Relaxed crystal structures

Tb2OBr3 (C2/m), relaxed in r2SCAN+rVV10:
{"group": "C2/m", "cell": {"a": 16.62, "b": 3.932, "c": 10.77, "beta": 120.83}, "sites": [["Tb", "4i", 0.0779, 0, 0.4545], ["Tb", "4i", 0.369, 0, 0.2196], ["O", "4i", 0.0808, 0, 0.6679], ["Br", "4i", 0.1629, 0, 0.0137], ["Br", "4i", 0.2737, 0, 0.3834], ["Br", "4i", 0.4534, 0, 0.7686]]}

TbCrO4 (I41/amd), relaxed in r2SCAN+rVV10:
{"group": "I4_1/amd", "origin": 2, "cell": {"a": 7.113, "c": 6.247}, "sites": [["Tb", "4a", 0, 0.75, 0.125], ["Cr", "4b", 0, 0.25, 0.375], ["O", "16h", 0, 0.4335, 0.2028]]}

Tb2MnVO8 (I-4m2), relaxed in r2SCAN+rVV10:
{"group": "I-4m2", "cell": {"a": 7.116, "c": 6.251}, "sites": [["Tb", "2a", 0, 0, 0], ["Tb", "2c", 0, 0.5, 0.25], ["V", "2b", 0, 0, 0.5], ["Mn", "2d", 0, 0.5, 0.75], ["O", "8i", 0.1834, 0, 0.6754], ["O", "8i", 0.3186, 0, 0.0768]]}

Tb4Mn3GeO14 (R-3m), relaxed in r2SCAN+rVV10:
{"group": "R-3m", "cell": {"a": 7.016, "c": 17.144}, "sites": [["Ge", "3a", 0, 0, 0], ["Tb", "3b", 0, 0, 0.5], ["Mn", "9d", 0.5, 0, 0.5], ["Tb", "9e", 0.5, 0, 0], ["O", "6c", 0, 0, 0.3748], ["O", "18h", 0.8657, 0.1343, 0.0576], ["O", "18h", 0.1347, 0.8653, 0.1923]]}

Tb2MnVO8 (I-4m2), relaxed in r2SCAN:
{"group": "I-4m2", "cell": {"a": 7.142, "c": 6.259}, "sites": [["Tb", "2a", 0, 0, 0], ["Tb", "2c", 0, 0.5, 0.25], ["V", "2b", 0, 0, 0.5], ["Mn", "2d", 0, 0.5, 0.75], ["O", "8i", 0.1829, 0, 0.6753], ["O", "8i", 0.3192, 0, 0.0767]]}

Tb4FeCr3O12 (P-1), relaxed in r2SCAN+rVV10:
{"group": "P-1", "cell": {"a": 5.247, "b": 5.535, "c": 7.551, "alpha": 90.03, "beta": 89.97, "gamma": 90.01}, "sites": [["Fe", "1d", 0.5, 0, 0], ["Cr", "1c", 0, 0.5, 0], ["Cr", "1f", 0.5, 0, 0.5], ["Cr", "1g", 0, 0.5, 0.5], ["Tb", "2i", 0.9831, 0.0666, 0.2507], ["Tb", "2i", 0.4818, 0.4336, 0.7495], ["O", "2i", 0.1044, 0.4666, 0.2502], ["O", "2i", 0.6035, 0.033, 0.7473], ["O", "2i", 0.6962, 0.305, 0.0532], ["O", "2i", 0.3047, 0.6997, 0.5535], ["O", "2i", 0.1899, 0.2004, 0.9465], ["O", "2i", 0.805, 0.8001, 0.447]]}

Tb2MnO4(PO4) (I-4m2), relaxed in r2SCAN+rVV10:
{"group": "I-4m2", "cell": {"a": 7.008, "c": 6.127}, "sites": [["Tb", "2a", 0, 0, 0], ["Tb", "2c", 0, 0.5, 0.25], ["P", "2b", 0, 0, 0.5], ["Mn", "2d", 0, 0.5, 0.75], ["O", "8i", 0.1727, 0, 0.6567], ["O", "8i", 0.3172, 0, 0.0732]]}

Tb2CoGeO6 (P21/c), relaxed in r2SCAN+rVV10:
{"group": "P2_1/n", "cell": {"a": 5.257, "b": 5.587, "c": 7.502, "beta": 90.58}, "sites": [["Co", "2b", 0.5, 0, 0], ["Ge", "2c", 0, 0.5, 0], ["Tb", "4e", 0.9799, 0.0704, 0.2502], ["O", "4e", 0.1075, 0.4648, 0.2397], ["O", "4e", 0.7057, 0.3165, 0.0504], ["O", "4e", 0.1785, 0.211, 0.9426]]}

Tb4CoFeAlCrO12 (P-1), relaxed in r2SCAN+rVV10:
{"group": "P-1", "cell": {"a": 5.213, "b": 5.453, "c": 7.48, "alpha": 90.38, "beta": 89.86, "gamma": 89.99}, "sites": [["Fe", "1d", 0.5, 0, 0], ["Al", "1c", 0, 0.5, 0], ["Co", "1f", 0.5, 0, 0.5], ["Cr", "1g", 0, 0.5, 0.5], ["Tb", "2i", 0.982, 0.0627, 0.2511], ["Tb", "2i", 0.4858, 0.4357, 0.7485], ["O", "2i", 0.0938, 0.4731, 0.2451], ["O", "2i", 0.597, 0.0265, 0.745], ["O", "2i", 0.7061, 0.3069, 0.0482], ["O", "2i", 0.2001, 0.1992, 0.5501], ["O", "2i", 0.1913, 0.2077, 0.9502], ["O", "2i", 0.6945, 0.2967, 0.449]]}

Tb4FeCr3O12 (P21/c), relaxed in r2SCAN+rVV10:
{"group": "P2_1/c", "cell": {"a": 15.106, "b": 5.246, "c": 5.531, "beta": 90.06}, "sites": [["Fe", "2c", 0, 0, 0.5], ["Cr", "2d", 0.5, 0, 0.5], ["Cr", "4e", 0.2507, 0.499, -0.0005], ["Tb", "4e", 0.1262, 0.9818, 0.066], ["Tb", "4e", 0.3757, 0.017, 0.9336], ["O", "4e", 0.1269, 0.1055, 0.4656], ["O", "4e", 0.3753, 0.8977, 0.5319], ["O", "4e", 0.0272, 0.6933, 0.303], ["O", "4e", 0.2243, 0.6953, 0.2997], ["O", "4e", 0.2776, 0.3049, 0.6994], ["O", "4e", 0.4742, 0.3052, 0.6993]]}

Tb4FeCr3O12 (P2/m), relaxed in r2SCAN+rVV10:
{"group": "P2/m", "cell": {"a": 7.227, "b": 3.085, "c": 9.671, "beta": 89.97}, "sites": [["Fe", "1a", 0, 0, 0], ["Cr", "1d", 0.5, 0, 0], ["Cr", "1f", 0, 0.5, 0.5], ["Cr", "1h", 0.5, 0.5, 0.5], ["Tb", "2m", 0.2506, 0, 0.2556], ["Tb", "2n", 0.2496, 0.5, 0.7537], ["O", "2m", 0.2506, 0, 0.9248], ["O", "2n", 0.2502, 0.5, 0.4252], ["O", "2n", 0.0559, 0.5, 0.138], ["O", "2n", 0.4465, 0.5, 0.1335], ["O", "2m", 0.0548, 0, 0.6328], ["O", "2m", 0.4455, 0, 0.6334]]}

Tb2CoGeO6 (R-3), relaxed in r2SCAN+rVV10:
{"group": "R-3", "cell": {"a": 5.458, "c": 12.817}, "sites": [["Tb", "6c", 0, 0, 0.2573], ["Co", "3a", 0, 0, 0], ["Ge", "3b", 0, 0, 0.5], ["O", "18f", 0.0234, 0.4194, 0.2502]]}
